Relaxed surfaces of Si15O8N14 (Cc)

Miller indices refer to the conventional cell with roughly a = 66.1 Å, b = 5.5 Å, c = 4.9 Å, beta = 90.1°. A slab's termination, or an adsorbate's site, needn't be the most stable one. Unless it was free, the lattice is the bulk crystal's, which may come from another functional.

A (100) slab (28 N, 16 O and 30 Si atoms), relaxed in r2SCAN with the first 52 atoms held:
74
Lattice="4.8606 0 0 0 5.5045 0 0 0 44.6539" pbc="T T F"
Si 4.207 1.92 11.341
Si 1.776 3.585 11.341
N 1.023 2.07 11.706
N 3.453 3.434 11.706
N 3.452 0.683 12.275
N 1.021 4.822 12.275
Si 1.776 0.83 12.64
Si 4.206 4.674 12.64
O 1.524 1.162 14.21
O 3.954 4.343 14.21
Si 1.772 0.829 15.781
Si 4.202 4.676 15.781
N 3.447 0.683 16.15
N 1.017 4.822 16.15
N 1.017 2.069 16.711
N 3.447 3.435 16.711
Si 4.202 1.924 17.08
Si 1.772 3.581 17.08
O 3.954 1.594 18.651
O 1.524 3.91 18.651
Si 4.201 1.924 20.222
Si 1.771 3.581 20.222
N 1.016 2.069 20.592
N 3.446 3.435 20.592
N 3.446 0.683 21.151
N 1.016 4.821 21.151
Si 1.771 0.828 21.52
Si 4.201 4.676 21.52
O 1.523 1.156 23.092
O 3.954 4.348 23.092
Si 1.77 0.828 24.664
Si 4.2 4.677 24.664
N 3.445 0.683 25.034
N 1.015 4.822 25.034
N 1.014 2.069 25.591
N 3.445 3.435 25.591
Si 4.2 1.925 25.962
Si 1.77 3.58 25.962
O 3.953 1.6 27.534
O 1.523 3.905 27.534
Si 4.196 1.926 29.106
Si 1.766 3.579 29.106
N 1.01 2.069 29.481
N 3.44 3.435 29.481
N 3.439 0.684 30.03
N 1.009 4.82 30.03
Si 1.765 0.824 30.403
Si 4.196 4.68 30.403
O 1.519 1.132 31.978
O 3.949 4.373 31.978
Si 1.74 0.822 33.557
Si 4.17 4.682 33.557
Si 1.733 0.831 6.832
Si 4.164 4.673 6.832
N 3.406 0.684 7.279
N 0.975 4.821 7.279
N 0.988 2.072 7.812
N 3.418 3.432 7.812
Si 4.175 1.923 8.192
Si 1.745 3.581 8.192
O 3.956 1.598 9.767
O 1.525 3.907 9.767
N 3.417 0.686 33.917
N 0.987 4.819 33.917
N 0.994 2.071 34.499
N 3.424 3.434 34.499
Si 4.175 1.915 34.863
Si 1.744 3.59 34.863
O 3.941 1.513 36.418
O 1.511 3.992 36.418
Si 3.819 0.963 37.945
Si 1.389 4.541 37.945
O 2.35 0.336 38.235
O 4.78 5.169 38.235

A (110) slab (56 N, 32 O and 60 Si atoms), relaxed in r2SCAN with the first 57 atoms held:
148
Lattice="4.8606 0 0 0.2245 33.1636 0 0 0 25.2943" pbc="T T F"
O 1.299 14.576 10.604
N 0.798 25.998 10.57
N 3.214 7.623 10.709
O 3.729 19.038 10.672
Si 1.541 7.262 10.88
Si 3.977 20.631 10.87
N 3.184 3.711 11.03
N 0.792 21.011 10.984
Si 1.515 4.119 11.139
Si 3.977 17.499 11.131
O 2.08 33.053 11.128
O 1.294 5.718 11.317
N 0.791 17.143 11.306
O 3.728 10.186 11.415
Si 3.976 11.78 11.608
N 3.247 29.947 11.607
Si 3.641 33.069 11.597
N 0.79 12.161 11.721
Si 1.569 29.611 11.797
Si 3.972 8.646 11.87
N 3.228 26.111 11.929
N 0.785 8.285 12.044
Si 1.552 26.488 12.049
O 3.742 1.315 12.311
N 3.222 21.124 12.345
O 1.304 28.079 12.269
Si 3.945 2.922 12.364
N 0.75 3.33 12.457
Si 1.547 20.769 12.521
N 3.222 17.256 12.667
Si 4 31.042 12.744
Si 1.546 17.637 12.782
N 0.825 30.672 12.949
O 1.299 19.23 12.98
O 3.73 23.691 13.042
N 3.22 12.274 13.083
Si 3.982 25.284 13.242
Si 1.545 11.917 13.257
N 3.216 8.398 13.405
N 0.797 25.659 13.359
Si 1.541 8.783 13.517
Si 3.978 22.153 13.504
O 1.298 10.377 13.711
N 0.792 21.798 13.681
N 3.18 3.443 13.817
O 3.729 14.84 13.785
Si 1.515 3.057 13.977
Si 3.977 16.434 13.981
N 0.791 16.814 14.095
Si 3.976 13.302 14.243
O 1.312 1.48 14.295
N 3.256 30.784 14.295
N 0.79 12.944 14.418
Si 1.569 31.183 14.436
O 3.725 5.987 14.547
Si 3.971 7.582 14.723
N 3.227 25.773 14.72
N 3.222 20.538 6.864
O 1.114 18.709 7.071
N 3.239 16.829 7.18
Si 1.715 20.198 7.28
Si 1.745 17.282 7.526
O 3.672 23.159 7.53
N 3.25 11.778 7.6
O 1.16 9.889 7.798
N 3.233 7.97 7.898
N 0.813 25.123 7.853
Si 1.759 11.38 8.019
Si 3.922 21.574 7.961
Si 4.191 24.562 8.088
N 0.759 21.245 8.21
N 3.233 2.954 8.299
Si 1.748 8.446 8.252
O 3.877 14.382 8.318
Si 3.958 16.001 8.445
N 0.777 16.447 8.627
O 1.274 0.998 8.695
Si 3.965 12.804 8.709
Si 1.775 2.52 8.793
N 3.273 30.382 8.819
N 0.784 12.39 8.962
O 3.865 5.537 9.084
Si 3.949 7.159 9.174
Si 1.756 30.798 9.173
N 0.767 7.613 9.348
Si 1.53 24.986 9.349
N 3.227 25.298 9.253
Si 3.942 3.952 9.435
N 3.22 21.449 9.561
N 0.756 3.534 9.688
Si 1.549 21.849 9.686
Si 1.183 32.957 9.743
O 1.321 23.427 9.897
O 3.749 27.889 9.908
N 3.229 16.455 9.987
Si 3.969 29.493 10.064
Si 1.557 16.112 10.163
O 4.502 33.029 10.203
N 3.231 12.619 10.305
N 0.799 29.869 10.254
Si 1.559 12.985 10.421
Si 3.995 26.367 10.397
N 0.786 7.954 14.826
Si 1.57 25.376 14.886
Si 3.965 4.444 14.973
N 3.201 21.806 15.044
N 0.771 4.066 15.156
Si 1.513 22.226 15.225
Si 0.962 0.24 15.262
O 3.798 28.313 15.299
N 3.202 17.022 15.438
O 1.352 23.843 15.355
Si 4.01 29.881 15.574
Si 1.522 16.609 15.689
N 0.823 30.273 15.716
O 4.279 0.434 15.803
N 3.204 12.955 15.777
Si 3.971 26.782 15.922
Si 1.524 13.406 15.956
N 0.799 26.425 16.044
O 1.441 15.028 16.068
Si 4.17 20.952 16.138
N 3.197 8.179 16.174
Si 1.519 7.755 16.42
Si 4.177 18.028 16.384
N 3.199 4.096 16.507
N 0.808 21.386 16.486
O 1.83 0.416 16.642
O 3.568 19.516 16.596
Si 1.523 4.548 16.691
O 1.44 6.171 16.788
N 0.804 17.623 16.808
Si 4.182 12.117 16.873
Si 4.177 9.182 17.118
N 3.223 30.402 17.069
Si 3.352 0.456 17.154
N 0.809 12.587 17.226
Si 1.754 27.176 17.201
O 3.589 10.678 17.331
Si 1.52 30.128 17.321
N 3.261 26.683 17.422
N 0.802 8.769 17.541
Si 4.192 3.253 17.588
O 1.198 28.563 17.769
O 3.635 1.804 18.025
N 0.81 3.736 17.965
Si 4.155 31.532 17.978
N 0.824 31.213 18.389

A (310) slab (56 N, 32 O and 60 Si atoms), relaxed in r2SCAN with the first 67 atoms held:
148
Lattice="4.8606 0 0 0.2245 34.065 0 0 0 26.6463" pbc="T T F"
Si 0.987 0.053 10.925
N 3.222 17.799 10.988
Si 1.546 18.193 11.04
O 1.299 19.798 10.979
Si 3.978 22.767 11.026
N 0.792 22.445 11.257
O 4.286 0.188 11.374
O 1.294 6.194 11.513
N 3.184 4.167 11.553
Si 1.515 4.588 11.596
Si 3.972 9.173 11.588
N 3.227 26.535 11.643
N 0.785 8.845 11.818
Si 3.999 30.779 11.849
Si 1.551 26.217 11.874
O 3.734 29.178 11.895
N 0.817 31.159 11.92
N 3.22 12.949 12.2
O 1.855 0.411 12.265
Si 1.545 12.625 12.43
Si 3.977 17.2 12.417
O 3.729 15.595 12.48
N 0.791 17.593 12.469
N 3.223 22.776 12.582
Si 1.547 23.169 12.634
O 1.3 24.774 12.576
Si 3.982 27.742 12.616
Si 3.417 0.503 12.725
N 0.798 27.424 12.851
Si 3.945 3.604 12.996
N 0.75 4.021 13.023
N 3.216 9.176 13.143
O 1.298 11.178 13.126
O 3.742 2.009 13.203
Si 1.541 9.574 13.191
Si 3.976 14.15 13.18
N 3.247 31.488 13.239
N 0.79 13.826 13.41
Si 1.569 31.187 13.48
N 3.221 17.924 13.794
Si 1.546 17.601 14.024
Si 3.977 22.175 14.011
O 3.729 20.571 14.072
N 0.792 22.568 14.063
N 3.228 27.754 14.174
Si 1.552 28.145 14.231
O 1.304 29.751 14.192
Si 4 32.752 14.185
N 3.18 4.352 14.348
N 0.825 32.419 14.446
Si 1.515 3.996 14.567
Si 3.971 8.582 14.574
N 0.784 8.979 14.62
O 3.725 6.98 14.658
N 3.22 14.157 14.735
O 1.299 16.156 14.724
Si 1.546 14.551 14.786
Si 3.977 19.126 14.773
N 0.791 18.802 15.004
O 1.312 2.492 15.135
Si 3.946 5.523 15.341
N 3.222 22.899 15.388
N 0.754 5.172 15.576
Si 1.547 22.577 15.619
Si 3.982 27.149 15.603
O 3.73 25.545 15.662
N 0.797 27.538 15.658
N 3.213 11.456 6.892
O 3.661 14.147 7.103
N 0.796 16.148 7.115
Si 1.703 11.19 7.346
O 1.098 9.69 7.364
Si 4.179 15.619 7.434
N 3.227 7.86 7.793
Si 3.912 12.658 7.801
Si 1.732 8.361 8.054
N 0.75 12.378 8.097
N 3.213 16.522 8.475
Si 1.51 16.251 8.614
O 3.611 19.186 8.697
N 0.791 21.164 8.702
N 3.231 2.96 8.992
Si 4.166 20.654 9.014
Si 3.947 7.257 9.18
O 3.859 5.641 9.336
N 0.765 7.729 9.281
N 3.212 12.815 9.399
O 1.293 14.805 9.41
Si 3.971 17.75 9.434
Si 1.538 13.214 9.456
Si 1.773 2.61 9.551
O 1.276 1.09 9.701
N 0.79 17.462 9.652
Si 3.941 4.134 9.942
N 3.207 21.55 10.06
Si 1.509 21.244 10.203
N 0.756 3.766 10.261
O 3.634 24.197 10.286
N 0.843 26.153 10.348
N 3.309 31.461 10.461
N 3.22 7.962 10.624
Si 4.21 25.657 10.609
Si 1.778 31.898 10.698
Si 1.55 7.646 10.849
Si 3.97 12.221 10.825
O 3.714 10.615 10.88
N 0.787 12.591 10.873
N 3.245 32.81 15.761
Si 1.542 33.175 15.844
N 3.195 9.413 15.909
Si 4.196 13.446 15.942
Si 1.774 19.684 16.036
Si 1.516 9.041 16.225
N 0.847 13.901 16.177
Si 0.936 1.439 16.294
N 3.268 19.188 16.299
O 1.202 21.145 16.355
Si 3.94 24.1 16.44
O 3.587 12.084 16.588
N 0.776 23.791 16.585
Si 4.177 10.574 16.655
O 4.258 1.739 16.795
O 1.428 7.532 16.836
N 3.177 5.434 16.904
Si 1.501 5.915 17.006
N 3.221 27.858 16.995
O 3.745 30.494 17.128
N 0.794 10.226 17.159
Si 1.543 27.576 17.211
Si 3.979 32.087 17.163
N 0.801 32.472 17.25
O 1.806 1.833 17.628
Si 1.736 24.68 17.634
N 3.223 24.176 17.943
O 1.177 26.146 17.954
Si 3.943 29.089 17.998
Si 3.327 1.966 18.124
Si 4.172 4.787 18.111
N 0.783 28.801 18.168
N 0.788 5.328 18.4
N 3.199 32.838 18.56
O 3.61 3.431 18.78
Si 1.495 32.615 18.857
Si 1.737 29.703 19.213
Si 3.903 0.04 19.273
N 3.24 29.234 19.497
O 1.18 31.153 19.578
N 0.799 33.863 19.724
